Relaxed structures: P6/mmm ThIr5(11-21) on Fm-3m Cu(111)

1 cell of ThIr5(11-21) on 8 of Cu(111), with [2-1-1-3] along [2-31]; the film is strained by −0.5% and −4.4% in the plane and +2.6% along its normal. The learned potential PET-MAD placed the film on the substrate, for up to three pairs of terminations. DFT then relaxed up to 6 Å on each side of the interface, with the rest of the substrate held and the rest of the film rigid, and the same atoms of each slab alone.

The interface (48 Cu, 30 Ir and 6 Th atoms), relaxed in r2SCAN+rVV10:
84
Lattice="-1.262 6.5574 0 -6.3098 -2.1858 0 0 0 38.4" pbc="T T F"
Cu -5.047 -1.462 6.698
Cu -6.309 0.724 6.698
Cu -3.785 0.724 6.698
Cu -1.261 0.724 6.698
Cu -5.047 2.909 6.698
Cu -2.523 2.909 6.698
Cu -3.785 5.095 6.698
Cu -1.261 5.095 6.698
Cu -6.31 -0.734 8.725
Cu -3.786 -0.734 8.725
Cu -5.048 1.452 8.725
Cu -2.524 1.452 8.725
Cu -6.31 3.638 8.725
Cu -3.786 3.638 8.725
Cu -1.262 3.638 8.725
Cu -2.524 5.823 8.725
Cu -6.305 -2.184 10.758
Cu -5.043 0.002 10.758
Cu -2.519 0.002 10.758
Cu -6.305 2.188 10.758
Cu -3.781 2.188 10.758
Cu -1.257 2.188 10.758
Cu -5.043 4.374 10.758
Cu -2.519 4.374 10.758
Cu -5.044 -1.449 12.82
Cu -6.324 0.733 12.817
Cu -3.79 0.729 12.805
Cu -1.248 0.724 12.789
Cu -5.038 2.916 12.797
Cu -2.518 2.922 12.807
Cu -3.791 5.117 12.808
Cu -1.265 5.1 12.818
Cu -5.073 1.427 14.835
Cu -2.486 1.438 14.798
Cu -6.28 3.628 14.843
Cu -3.763 3.69 14.827
Cu -6.306 -0.715 14.871
Cu -3.816 -0.707 14.909
Cu -1.29 3.677 14.926
Cu -2.543 5.822 14.875
Cu -3.748 2.194 16.68
Cu -7.548 4.318 16.782
Cu -2.572 0.027 16.925
Cu -6.21 2.124 16.928
Cu -1.285 2.213 16.898
Cu -4.95 4.341 16.895
Cu -5.088 -0.138 17.451
Cu -2.461 4.411 17.451
Ir -1.093 0.691 18.924
Ir -6.352 3.735 18.938
Ir -3.238 -1.074 19.186
Ir -6.814 0.989 19.188
Th -3.802 2.077 19.482
Ir -2.191 4.869 20.102
Ir -2.286 0.267 21.328
Ir -6.129 2.486 21.33
Th -5.605 -1.042 21.399
Ir -1.634 2.845 21.643
Ir -4.223 4.34 21.643
Ir -3.899 1.91 22.642
Ir -3.628 -0.503 23.592
Ir -6.125 0.939 23.594
Ir -1.647 1.268 23.769
Ir -5.581 3.538 23.77
Th -2.28 4.713 23.869
Ir -5.63 -1.088 25.174
Ir -1.14 2.703 26.009
Ir -4.585 4.695 26.001
Ir -1.566 0.101 26.09
Th -4.101 1.558 26.113
Ir -6.64 3.032 26.093
Ir -2.41 4.495 27.523
Ir -3.026 -0.408 28.233
Ir -6.344 1.507 28.228
Th -5.9 -1.568 28.296
Ir -2.141 2.101 28.51
Ir -4.615 3.524 28.505
Ir -4.289 1.242 29.88
Ir -1.969 0.417 30.525
Ir -6.162 2.838 30.525
Ir -4.021 -1.241 30.699
Ir -6.571 0.229 30.696
Th -2.666 4.042 30.7
Ir -6.199 -2.064 31.818

The strained slab of P6/mmm ThIr5(11-21) alone (30 Ir and 6 Th atoms), relaxed in r2SCAN+rVV10:
36
Lattice="-1.262 6.5574 0 -6.3098 -2.1858 0 0 0 25.92" pbc="T T F"
Ir -1.146 0.638 6.513
Ir -6.391 3.667 6.514
Ir -3.351 -1.142 6.822
Ir -6.833 0.866 6.822
Th -3.861 1.993 6.937
Ir -2.241 4.8 7.551
Th -5.671 -1.14 8.911
Ir -2.328 0.186 8.874
Ir -6.194 2.418 8.874
Ir -1.748 2.771 9.142
Ir -4.245 4.212 9.142
Ir -3.972 1.804 10.108
Ir -3.656 -0.592 11.093
Ir -6.204 0.88 11.095
Ir -1.72 1.234 11.304
Ir -5.591 3.467 11.305
Th -2.316 4.669 11.386
Ir -5.672 -1.142 12.692
Ir -1.181 2.65 13.527
Ir -4.626 4.642 13.519
Ir -1.607 0.048 13.608
Th -4.142 1.505 13.632
Ir -6.681 2.979 13.612
Ir -2.452 4.442 15.041
Ir -6.386 1.454 15.747
Th -5.941 -1.622 15.815
Ir -3.068 -0.462 15.751
Ir -2.182 2.047 16.028
Ir -4.657 3.471 16.023
Ir -4.33 1.188 17.398
Ir -2.011 0.364 18.043
Ir -6.203 2.785 18.044
Ir -4.062 -1.294 18.217
Ir -6.612 0.175 18.214
Th -2.707 3.988 18.218
Ir -6.24 -2.118 19.336

The interface (48 Cu, 30 Ir and 6 Th atoms), relaxed in r2SCAN+rVV10:
84
Lattice="-1.262 6.5574 0 -6.3098 -2.1858 0 0 0 38.4" pbc="T T F"
Cu -5.047 -1.462 7.142
Cu -6.309 0.724 7.142
Cu -3.785 0.724 7.142
Cu -1.261 0.724 7.142
Cu -5.047 2.909 7.142
Cu -2.523 2.909 7.142
Cu -3.785 5.095 7.142
Cu -1.261 5.095 7.142
Cu -6.31 -0.734 9.17
Cu -3.786 -0.734 9.17
Cu -5.048 1.452 9.17
Cu -2.524 1.452 9.17
Cu -6.31 3.638 9.17
Cu -3.786 3.638 9.17
Cu -1.262 3.638 9.17
Cu -2.524 5.823 9.17
Cu -6.305 -2.184 11.202
Cu -5.043 0.002 11.202
Cu -2.519 0.002 11.202
Cu -6.305 2.188 11.202
Cu -3.781 2.188 11.202
Cu -1.257 2.188 11.202
Cu -5.043 4.374 11.202
Cu -2.519 4.374 11.202
Cu -5.064 -1.456 13.249
Cu -3.783 0.773 13.214
Cu -5.055 2.919 13.249
Cu -2.496 2.92 13.224
Cu -3.782 5.11 13.226
Cu -1.264 5.087 13.246
Cu -6.297 0.716 13.298
Cu -1.247 0.724 13.292
Cu -3.798 -0.624 15.166
Cu -3.734 3.613 15.223
Cu -2.503 1.516 15.28
Cu -6.341 3.625 15.28
Cu -1.254 3.617 15.347
Cu -2.505 5.783 15.325
Cu -6.325 -0.744 15.45
Cu -5.04 1.468 15.359
Cu -4.93 4.555 16.984
Cu -2.436 0.137 17.197
Cu -6.359 2.055 17.365
Cu -5.032 -0.074 17.475
Cu -3.788 2.152 17.483
Cu -2.56 4.296 17.463
Cu -1.258 6.49 17.511
Cu -1.228 2.16 18.34
Ir -5.391 3.686 19.073
Ir -5.168 1.193 19.645
Ir -1.358 4.817 19.635
Ir -5.859 -1.34 19.945
Ir -3.2 2.949 19.94
Th -2.645 -0.3 20.059
Ir -0.89 2.741 21.172
Ir -4.884 -0.119 22.067
Ir -2.633 4.408 22.066
Ir -0.572 0.361 22.274
Ir -3.111 1.828 22.276
Th -5.726 3.109 22.256
Ir -2.73 -0.446 23.515
Ir -4.531 1.194 24.419
Ir -1.666 5.372 24.411
Ir -4.957 -1.408 24.5
Th -1.182 2.235 24.523
Ir -3.721 3.709 24.503
Ir -5.814 2.958 25.896
Ir -0.101 0.166 26.75
Ir -5.553 0.459 26.741
Ir -3.514 2.139 26.743
Ir -1.801 4.12 26.738
Th -2.993 -0.906 26.794
Ir -1.319 2.005 28.225
Th -6.105 2.444 28.901
Ir -5.233 -0.985 28.956
Ir -3.211 3.676 28.958
Ir -3.507 1.038 29.257
Ir -2.319 6.183 29.263
Ir -4.442 5.34 30.682
Ir -5.181 0.422 31.2
Ir -2.018 4.419 31.196
Ir -4.305 2.808 31.258
Ir -6.699 4.186 31.258
Th -1.577 1.539 31.365

The strained slab of P6/mmm ThIr5(11-21) alone (30 Ir and 6 Th atoms), relaxed in r2SCAN+rVV10:
36
Lattice="-1.262 6.5574 0 -6.3098 -2.1858 0 0 0 25.92" pbc="T T F"
Ir -5.418 3.643 6.688
Ir -5.155 1.265 7.672
Ir -1.298 4.867 7.674
Ir -5.6 -1.357 7.927
Th -2.609 -0.237 7.92
Ir -3.347 3.17 7.927
Ir -1.004 2.543 8.764
Ir -4.954 -0.091 10.053
Ir -0.647 0.358 10.147
Ir -3.072 1.758 10.148
Th -5.744 3.071 10.056
Ir -2.572 4.36 10.055
Ir -2.763 -0.505 11.373
Ir -4.537 1.181 12.337
Ir -1.672 5.359 12.329
Ir -4.963 -1.421 12.418
Th -1.188 2.222 12.441
Ir -3.727 3.696 12.421
Ir -5.82 2.945 13.814
Th -2.999 -0.919 14.713
Ir -0.106 0.152 14.668
Ir -5.559 0.446 14.66
Ir -3.52 2.126 14.661
Ir -1.807 4.106 14.656
Ir -1.324 1.992 16.143
Th -6.111 2.431 16.819
Ir -5.239 -0.998 16.874
Ir -3.217 3.662 16.876
Ir -3.513 1.024 17.175
Ir -2.325 6.17 17.181
Ir -4.447 5.327 18.6
Ir -5.186 0.409 19.118
Ir -2.024 4.406 19.114
Ir -4.311 2.795 19.176
Ir -6.704 4.173 19.176
Th -1.582 1.526 19.283
